Relaxed surfaces of ZrTl3 (I4/mmm)

Miller indices refer to the conventional cell with roughly a = 4.4 Å, c = 19.2 Å. A slab's termination, or an adsorbate's site, needn't be the most stable one. Unless it was free, the lattice is the bulk crystal's, which may come from another functional.

A (001) slab (12 Tl and 4 Zr atoms), relaxed in r2SCAN+rVV10 with the first 8 atoms held:
16
Lattice="4.4225 0 0 0 4.4225 0 0 0 32.0934" pbc="T T F"
Zr 2.211 2.211 12.193
Tl 0 0 12.374
Tl 2.211 0 14.822
Tl 0 2.211 14.822
Tl 2.211 2.211 17.271
Zr 0 0 17.452
Tl 2.211 0 19.708
Tl 0 2.211 19.708
Tl 0 0 7.236
Zr 2.211 2.211 7.877
Tl 2.211 0 9.936
Tl 0 2.211 9.936
Zr 0 0 21.811
Tl 2.211 2.211 22.324
Tl 2.211 0 24.763
Tl 0 2.211 24.763

A (001) slab (24 Tl and 8 Zr atoms), relaxed in r2SCAN+rVV10:
32
Lattice="4.4225 0 0 0 8.8449 0 0 0 34.542" pbc="T T F"
Tl 2.211 0.537 7.54
Tl 0 6.891 7.744
Tl 0 4.329 9.559
Tl 0 0.197 9.891
Zr 2.211 6.694 10.206
Zr 2.211 2.287 10.316
Tl 2.211 4.491 12.339
Tl 0 6.651 12.292
Tl 2.211 0.034 12.395
Tl 0 2.29 12.439
Zr 2.211 2.254 14.642
Zr 2.211 6.668 14.622
Tl 0 0.014 14.788
Tl 0 4.482 14.812
Tl 2.211 8.834 17.247
Tl 0 2.214 17.266
Tl 2.211 4.419 17.276
Tl 0 6.644 17.295
Tl 2.211 2.152 19.73
Tl 2.211 6.619 19.754
Zr 0 4.379 19.9
Zr 0 8.811 19.92
Tl 2.211 4.344 22.103
Tl 0 6.6 22.147
Tl 0 2.142 22.203
Tl 2.211 8.828 22.25
Zr 0 4.347 24.226
Zr 0 8.785 24.336
Tl 2.211 6.437 24.651
Tl 2.211 2.304 24.983
Tl 2.211 8.588 26.798
Tl 0 6.097 27.002

A (114) slab (24 Tl and 8 Zr atoms), relaxed in r2SCAN+rVV10:
32
Lattice="6.2543 0 0 3.1271 11.6012 0 0 0 23.1029" pbc="T T F"
Tl 3.12 2.142 7.313
Tl 3.122 7.97 7.306
Tl 4.702 10.849 7.308
Tl 7.794 10.849 7.306
Tl 1.532 5.082 7.46
Tl 4.72 5.08 7.464
Zr 6.245 1.902 7.811
Zr 6.253 8.109 7.872
Tl 6.253 0.269 10.208
Tl 1.594 3.232 10.17
Tl 4.657 3.239 10.174
Tl 6.254 6.125 10.205
Tl 4.677 9.087 10.175
Tl 7.829 9.089 10.173
Zr 3.125 0.24 10.291
Zr 3.127 6.346 10.457
Zr 3.128 10.113 12.646
Zr 6.257 4.617 12.812
Tl 1.533 1.626 12.933
Tl 4.725 1.619 12.929
Tl 3.128 4.588 12.895
Tl 4.679 7.37 12.93
Tl 7.832 7.372 12.928
Tl 6.254 10.334 12.898
Zr 6.256 8.35 15.231
Zr 3.137 2.956 15.292
Tl 4.722 11.377 15.643
Tl 7.788 11.379 15.639
Tl 6.261 2.716 15.79
Tl 1.552 5.61 15.795
Tl 4.715 5.61 15.797
Tl 3.132 8.489 15.797

A (116) slab (60 Tl and 20 Zr atoms), relaxed in r2SCAN+rVV10:
80
Lattice="6.2543 0 0 0 27.0913 0 0 0 26.2787" pbc="T T F"
Tl 1.536 12.039 7.404
Tl 4.718 12.039 7.404
Tl 0 14.783 7.971
Tl 0 1.021 8.092
Tl 1.532 3.92 8.394
Tl 4.722 3.92 8.394
Tl 1.582 17.522 8.417
Tl 4.672 17.522 8.417
Zr 3.127 14.766 8.5
Zr 3.127 1.343 8.592
Tl 3.127 6.602 8.956
Tl 3.127 20.282 8.967
Tl 1.523 9.451 9.319
Tl 4.731 9.451 9.319
Zr 0 6.476 9.392
Zr 0 20.013 9.368
Tl 1.514 23.093 9.473
Tl 4.74 23.093 9.473
Tl 3.127 25.797 10.097
Tl 3.127 12.198 10.281
Zr 0 12.595 10.61
Zr 0 26.06 10.552
Tl 1.564 15.265 10.942
Tl 4.69 15.265 10.942
Tl 1.541 1.712 10.985
Tl 4.713 1.712 10.985
Zr 3.127 4.326 11.526
Tl 0 4.432 11.502
Tl 0 17.971 11.466
Zr 3.127 17.861 11.609
Tl 1.602 7.329 11.917
Tl 4.652 7.329 11.917
Tl 1.597 20.867 11.932
Tl 4.658 20.867 11.932
Tl 0 10.129 12.331
Tl 0 23.661 12.402
Zr 3.127 10.288 12.696
Zr 3.127 23.833 12.654
Tl 1.564 13.014 13.139
Tl 4.691 13.014 13.139
Tl 1.564 26.559 13.139
Tl 4.691 26.559 13.139
Zr 0 2.194 13.624
Zr 0 15.739 13.582
Tl 3.127 2.366 13.876
Tl 3.127 15.898 13.948
Tl 1.531 5.16 14.347
Tl 4.724 5.16 14.347
Tl 1.525 18.698 14.362
Tl 4.729 18.698 14.362
Zr 0 8.166 14.67
Tl 3.127 8.056 14.813
Tl 3.127 21.595 14.777
Zr 0 21.701 14.753
Tl 1.563 10.762 15.336
Tl 4.691 10.762 15.336
Tl 1.586 24.315 15.294
Tl 4.669 24.315 15.294
Zr 3.127 13.432 15.669
Zr 3.127 27.059 15.726
Tl 0 13.829 15.998
Tl 0 0.23 16.181
Tl 1.613 2.934 16.805
Tl 4.641 2.934 16.805
Zr 3.127 6.014 16.91
Zr 3.127 19.551 16.887
Tl 1.604 16.576 16.96
Tl 4.65 16.576 16.96
Tl 0 5.745 17.312
Tl 0 19.425 17.323
Zr 0 24.684 17.687
Zr 0 11.261 17.778
Tl 1.545 8.505 17.862
Tl 4.709 8.505 17.862
Tl 1.595 22.107 17.885
Tl 4.659 22.107 17.885
Tl 3.127 25.006 18.187
Tl 3.127 11.244 18.308
Tl 1.591 13.988 18.875
Tl 4.664 13.988 18.875
